Relaxed structures from a DFT study of one Na atom on free-standing monolayer 1H-TaS2 with one S vacancy in the upper face

They can include metastable forms and reference structures, such as a clean host or a free molecule. Learned potentials proposed many of the starting structures, and made any amorphous part.

A slab (NaS31Ta16), relaxed in rev-vdW-DF2:
48
Lattice="13.3021 0 0 -6.6511 11.52 0 0 0 17" pbc="T T F"
S 3.38 0.054 5.933
S 9.918 0.057 5.936
S -1.682 2.999 5.936
S 1.673 2.998 5.932
S -4.947 8.67 5.943
S 4.943 8.672 5.941
S 6.649 0.07 6.036
S 5.005 2.959 5.974
S 8.288 2.958 5.974
S -3.327 5.825 6.035
S 0.001 5.817 5.991
S 3.324 5.824 6.036
S 6.645 5.795 5.989
S -1.665 8.709 5.996
S 1.669 8.709 5.994
S -0.006 0.085 6.603
Ta 1.918 1.167 7.492
Ta 11.381 1.172 7.5
Ta -0.002 3.899 7.541
Ta 6.654 9.399 7.468
Ta -3.309 9.673 7.542
Ta 3.317 9.68 7.542
Ta 4.971 1.078 7.562
Ta 8.33 1.079 7.563
Ta 3.356 3.855 7.561
Ta 6.649 3.891 7.557
Ta 9.937 3.858 7.561
Ta -1.63 6.798 7.565
Ta 1.634 6.803 7.567
Ta 5.028 6.783 7.551
Ta 8.274 6.774 7.55
Ta 0.006 9.639 7.569
S 3.309 0.05 9.133
S 6.648 0.071 9.1
S 9.986 0.052 9.137
S -1.643 2.942 9.133
S 1.634 2.937 9.132
S -3.334 5.827 9.099
S 0 5.8 9.133
S 3.331 5.826 9.1
S 6.647 5.788 9.144
S -4.975 8.745 9.127
S -1.678 8.717 9.132
S 1.682 8.718 9.134
S 4.975 8.749 9.13
S 4.999 2.953 9.152
S 8.294 2.953 9.153
Na 6.65 7.676 11.068

A slab (NaS31Ta16), relaxed in rev-vdW-DF2:
48
Lattice="13.3021 0 0 -6.6511 11.52 0 0 0 17" pbc="T T F"
S -4.926 8.584 6.149
S 4.948 8.582 6.149
S 1.692 2.939 6.158
S 5.022 2.899 6.218
S 8.295 2.901 6.222
S -1.678 2.953 6.151
S 6.66 5.729 6.22
S 0.009 5.752 6.223
S -1.655 8.637 6.225
S 1.671 8.634 6.217
S -3.252 11.507 6.159
S 3.257 11.509 6.152
S 6.657 0.007 6.272
S -3.323 5.757 6.28
S 3.341 5.753 6.273
S 0.017 0.008 6.787
Ta 1.923 1.099 7.704
Ta 11.411 1.103 7.663
Ta 6.671 9.324 7.656
Ta 3.333 9.598 7.745
Ta 4.979 1.016 7.8
Ta 8.339 1.015 7.797
Ta 0.015 3.829 7.764
Ta 3.366 3.791 7.803
Ta 6.658 3.841 7.81
Ta 9.952 3.793 7.805
Ta -1.621 6.728 7.803
Ta 1.647 6.729 7.799
Ta 5.052 6.711 7.797
Ta 8.27 6.711 7.804
Ta -3.312 9.603 7.764
Ta 0.015 9.57 7.797
S 6.66 0.002 9.334
S -1.611 2.841 9.35
S -3.318 5.76 9.34
S 3.339 5.759 9.336
S -4.99 8.698 9.345
S 4.995 8.682 9.346
S 3.364 11.497 9.347
S 1.637 2.859 9.361
S 5.007 2.889 9.395
S 8.31 2.887 9.393
S 0.013 5.726 9.363
S 6.658 5.749 9.393
S -1.676 8.654 9.359
S 1.702 8.653 9.353
S -3.346 11.499 9.357
Na 5.648 10.937 10.851

A slab (NaS31Ta16), relaxed in rev-vdW-DF2:
48
Lattice="13.3021 0 0 -6.6511 11.52 0 0 0 17" pbc="T T F"
S 3.413 0.012 5.913
S 9.955 0.021 5.924
S -1.651 2.956 5.911
S 1.713 2.952 5.911
S -4.916 8.619 5.908
S 4.991 8.622 5.922
S 6.682 0.037 6.01
S 5.044 2.919 5.958
S 8.322 2.922 5.956
S -3.299 5.779 6.012
S 0.03 5.767 5.96
S 3.372 5.772 6.013
S 6.687 5.753 5.955
S -1.639 8.66 5.962
S 1.702 8.662 5.98
S 0.038 0.031 6.576
Ta 4.999 1.039 7.543
Ta 8.36 1.042 7.538
Ta 1.954 1.123 7.475
Ta 11.444 1.137 7.468
Ta 0.039 3.85 7.516
Ta 3.391 3.807 7.545
Ta 9.972 3.819 7.544
Ta 6.682 3.861 7.546
Ta -1.601 6.748 7.536
Ta 1.674 6.73 7.527
Ta 5.084 6.73 7.537
Ta 8.295 6.73 7.543
Ta 6.713 9.348 7.462
Ta -3.286 9.627 7.517
Ta 0.02 9.606 7.525
Ta 3.37 9.631 7.496
S 3.344 0.002 9.112
S 6.686 0.024 9.078
S 10.029 0.015 9.108
S -1.603 2.898 9.109
S 1.667 2.893 9.114
S 5.034 2.912 9.136
S 8.331 2.913 9.135
S -3.293 5.783 9.078
S 0.036 5.755 9.102
S 3.364 5.782 9.077
S 6.684 5.766 9.135
S -4.944 8.69 9.107
S -1.645 8.671 9.1
S 1.698 8.66 9.086
S 5.027 8.69 9.105
Na 3.264 9.567 11.092

A slab (NaS31Ta16), relaxed in rev-vdW-DF2:
48
Lattice="13.3021 0 0 -6.6511 11.52 0 0 0 17" pbc="T T F"
Na -5.323 10.761 6.066
S -1.682 2.928 7.726
S 1.661 2.919 7.721
S 5.002 2.902 7.742
S 8.286 2.899 7.746
S 6.641 5.741 7.742
S -4.958 8.602 7.726
S 4.956 8.626 7.722
S -3.274 11.517 7.726
S 3.277 11.517 7.726
S 6.647 0.015 7.805
S -0.003 5.749 7.766
S 3.326 5.762 7.801
S 9.964 5.761 7.804
S -1.672 8.648 7.774
S 1.673 8.652 7.766
S 13.289 0.01 8.47
Ta 4.968 1.022 9.338
Ta 8.33 1.022 9.339
Ta 1.915 1.126 9.34
Ta 11.362 1.123 9.325
Ta -0.01 3.838 9.328
Ta 3.352 3.797 9.333
Ta 6.646 3.846 9.327
Ta 9.933 3.799 9.339
Ta -1.64 6.724 9.341
Ta 1.639 6.737 9.339
Ta 5.041 6.723 9.333
Ta 8.252 6.711 9.338
Ta 6.636 9.302 9.341
Ta -3.313 9.596 9.339
Ta 0.01 9.582 9.341
Ta 3.324 9.614 9.328
S 6.644 0.013 10.87
S -1.652 2.902 10.931
S 1.635 2.904 10.934
S 4.999 2.903 10.918
S 8.284 2.9 10.921
S 0.001 5.745 10.905
S 6.639 5.744 10.918
S 3.328 5.761 10.865
S 9.964 5.764 10.87
S -1.673 8.648 10.902
S -4.969 8.652 10.922
S 1.678 8.651 10.905
S 4.956 8.656 10.934
S -3.324 11.501 10.922
S 3.314 11.503 10.931

A slab (NaS31Ta16), relaxed in rev-vdW-DF2:
48
Lattice="13.3021 0 0 -6.6511 11.52 0 0 0 17" pbc="T T F"
Na 1.392 0.802 6.025
S 6.639 0.006 7.837
S -1.68 2.921 7.75
S 1.659 2.92 7.773
S 4.994 2.888 7.777
S 8.282 2.89 7.774
S -0.005 5.743 7.802
S 3.323 5.75 7.839
S 6.639 5.734 7.772
S 9.962 5.756 7.831
S -4.962 8.612 7.754
S -1.678 8.641 7.807
S 1.667 8.641 7.799
S 4.95 8.613 7.752
S -3.292 11.501 7.777
S 3.278 11.506 7.752
S 13.299 0.002 8.495
Ta 11.366 1.11 9.346
Ta 6.645 9.292 9.349
Ta 4.965 1.012 9.378
Ta 8.329 1.014 9.367
Ta 1.916 1.105 9.419
Ta -0.022 3.839 9.369
Ta 3.354 3.79 9.378
Ta 6.64 3.838 9.356
Ta 9.935 3.793 9.361
Ta -1.644 6.72 9.372
Ta 1.637 6.729 9.377
Ta 5.041 6.713 9.367
Ta 8.25 6.709 9.361
Ta -3.326 9.581 9.371
Ta 0.005 9.574 9.375
Ta 3.324 9.603 9.357
S 6.647 0.005 10.904
S 8.285 2.892 10.945
S -0.006 5.742 10.941
S 6.642 5.736 10.947
S 3.327 5.756 10.904
S 9.959 5.754 10.895
S -1.676 8.639 10.937
S 1.677 8.647 10.939
S -1.66 2.89 10.957
S 1.629 2.909 10.975
S 5.003 2.893 10.955
S -4.979 8.643 10.957
S 4.96 8.653 10.958
S -3.316 11.483 10.974
S 3.317 11.497 10.955

A slab (NaS31Ta16), relaxed in rev-vdW-DF2:
48
Lattice="13.3021 0 0 -6.6511 11.52 0 0 0 17" pbc="T T F"
Na 5.302 10.75 6.063
S -1.681 2.913 7.724
S 1.663 2.916 7.731
S 4.996 2.891 7.747
S 8.281 2.893 7.745
S 6.641 5.733 7.745
S -4.969 8.615 7.728
S 4.945 8.596 7.726
S -3.294 11.506 7.733
S 3.257 11.513 7.725
S 6.638 0.006 7.806
S -0.004 5.741 7.77
S 3.324 5.75 7.809
S 9.962 5.756 7.801
S -1.679 8.643 7.773
S 1.666 8.64 7.773
S 13.298 0.002 8.476
Ta 4.96 1.016 9.342
Ta 8.319 1.016 9.34
Ta 1.928 1.109 9.332
Ta 11.374 1.121 9.339
Ta -0.008 3.829 9.331
Ta 3.35 3.786 9.344
Ta 6.639 3.837 9.33
Ta 9.932 3.793 9.335
Ta -1.648 6.721 9.34
Ta 1.634 6.724 9.346
Ta 5.04 6.708 9.342
Ta 8.251 6.707 9.335
Ta 6.662 9.294 9.344
Ta -3.327 9.596 9.334
Ta -0.003 9.576 9.344
Ta 3.31 9.597 9.337
S 6.642 0.005 10.873
S -1.657 2.897 10.934
S 1.631 2.893 10.937
S 5 2.892 10.926
S 8.285 2.894 10.92
S -0.009 5.737 10.907
S 6.644 5.735 10.921
S 3.325 5.754 10.873
S 9.961 5.754 10.869
S -4.969 8.642 10.936
S -1.681 8.64 10.905
S 1.669 8.644 10.907
S 4.953 8.648 10.925
S -3.326 11.492 10.935
S 3.307 11.497 10.922

A slab (NaS31Ta16), relaxed in rev-vdW-DF2:
48
Lattice="13.3021 0 0 -6.6511 11.52 0 0 0 17" pbc="T T F"
S -1.696 2.945 6.166
S 5.002 2.907 6.224
S 8.274 2.902 6.222
S 1.675 2.957 6.151
S 6.634 5.733 6.224
S -0.002 5.757 6.227
S -4.946 8.584 6.152
S -1.662 8.639 6.221
S 1.663 8.642 6.227
S 4.927 8.59 6.151
S -3.256 11.51 6.152
S 3.252 11.515 6.166
S 6.645 0.012 6.276
S 3.324 5.76 6.284
S 9.962 5.758 6.276
S 13.279 0.013 6.792
Ta 1.893 1.103 7.658
Ta 11.381 1.109 7.716
Ta 6.641 9.327 7.658
Ta -3.322 9.597 7.747
Ta 4.968 1.018 7.798
Ta 8.327 1.022 7.806
Ta -0.013 3.833 7.769
Ta 3.345 3.798 7.809
Ta 6.639 3.846 7.814
Ta 9.928 3.796 7.806
Ta -1.64 6.73 7.8
Ta 1.63 6.738 7.809
Ta 5.034 6.723 7.809
Ta 8.253 6.707 7.799
Ta 0.002 9.574 7.8
Ta 3.325 9.613 7.769
S 6.64 0.007 9.337
S 3.319 5.763 9.345
S 9.964 5.765 9.338
S -4.991 8.684 9.345
S -3.365 11.5 9.345
S 1.608 2.84 9.352
S -1.641 2.87 9.365
S 4.987 2.892 9.396
S 8.29 2.893 9.398
S -0.008 5.731 9.366
S 6.639 5.754 9.397
S -1.694 8.657 9.354
S 1.683 8.661 9.366
S 4.995 8.706 9.352
S 3.344 11.505 9.365
Na -5.65 10.943 10.849

A slab (NaS31Ta16), relaxed in rev-vdW-DF2:
48
Lattice="13.3021 0 0 -6.6511 11.52 0 0 0 17" pbc="T T F"
S 1.603 2.894 5.943
S 11.552 2.894 5.937
S 4.882 8.562 5.933
S 8.286 8.556 5.936
S -3.339 11.459 5.944
S 3.204 11.467 5.937
S 4.946 2.858 5.991
S 8.226 2.854 5.976
S -0.065 5.711 5.997
S 3.261 5.72 6.038
S 6.583 5.695 5.976
S 9.907 5.718 6.04
S -1.732 8.598 5.998
S 1.605 8.601 5.994
S -0.066 11.479 6.037
S 6.566 11.472 6.605
Ta 1.83 1.049 7.469
Ta 11.319 1.069 7.5
Ta -0.082 3.798 7.546
Ta 6.591 9.264 7.493
Ta -3.389 9.54 7.545
Ta 3.266 9.563 7.542
Ta 4.912 0.959 7.552
Ta 8.27 0.976 7.563
Ta 3.283 3.764 7.553
Ta 6.596 3.805 7.559
Ta 9.874 3.757 7.565
Ta -1.703 6.686 7.572
Ta 1.569 6.694 7.57
Ta 4.983 6.676 7.563
Ta 8.195 6.666 7.564
Ta -0.06 9.524 7.568
S 1.554 2.827 9.133
S 11.591 2.835 9.139
S 4.953 2.86 9.147
S -0.066 5.695 9.137
S 3.264 5.713 9.101
S 9.905 5.717 9.103
S -1.745 8.606 9.134
S 1.62 8.611 9.134
S 4.916 8.627 9.134
S 8.254 8.619 9.135
S -3.42 11.447 9.13
S -0.07 11.485 9.101
S 3.275 11.463 9.134
S 8.233 2.851 9.155
S 6.585 5.704 9.154
Na 3.318 1.911 11.067

A slab (NaS31Ta16), relaxed in rev-vdW-DF2:
48
Lattice="13.3021 0 0 -6.6511 11.52 0 0 0 17" pbc="T T F"
S 3.349 0.005 6.037
S 9.992 0.009 6.039
S -1.626 2.914 6.041
S 1.658 2.912 6.037
S 5.026 2.915 6.046
S 8.311 2.914 6.049
S 6.668 5.756 6.038
S -4.93 8.665 6.02
S 4.968 8.671 6.019
S 6.67 0.034 6.099
S -3.311 5.777 6.09
S 0.022 5.759 6.056
S 3.35 5.776 6.09
S -1.648 8.667 6.057
S 1.697 8.67 6.054
Ta 4.987 1.036 7.632
Ta 8.355 1.036 7.633
Ta 1.948 1.133 7.646
Ta 3.379 3.812 7.626
Ta 9.958 3.816 7.628
Ta 0.018 3.855 7.638
Ta 6.668 3.866 7.637
Ta -1.617 6.745 7.619
Ta 5.067 6.735 7.615
Ta 8.278 6.73 7.616
Ta 1.663 6.753 7.617
Ta 6.674 9.323 7.576
Ta -3.288 9.625 7.623
Ta 0.03 9.6 7.622
Ta 3.336 9.635 7.627
Ta 11.394 1.138 7.652
S 0.018 0.018 8.503
S 3.386 0.006 9.241
S 6.669 0.03 9.163
S 9.952 0.009 9.245
S -1.655 2.946 9.244
S 1.689 2.942 9.242
S 5.026 2.919 9.222
S 8.309 2.918 9.221
S -3.316 5.784 9.157
S 0.023 5.772 9.195
S 3.355 5.782 9.154
S 6.667 5.767 9.217
S -4.934 8.636 9.218
S 4.972 8.638 9.221
S -1.649 8.668 9.188
S 1.696 8.668 9.192
Na 6.671 9.908 10.981
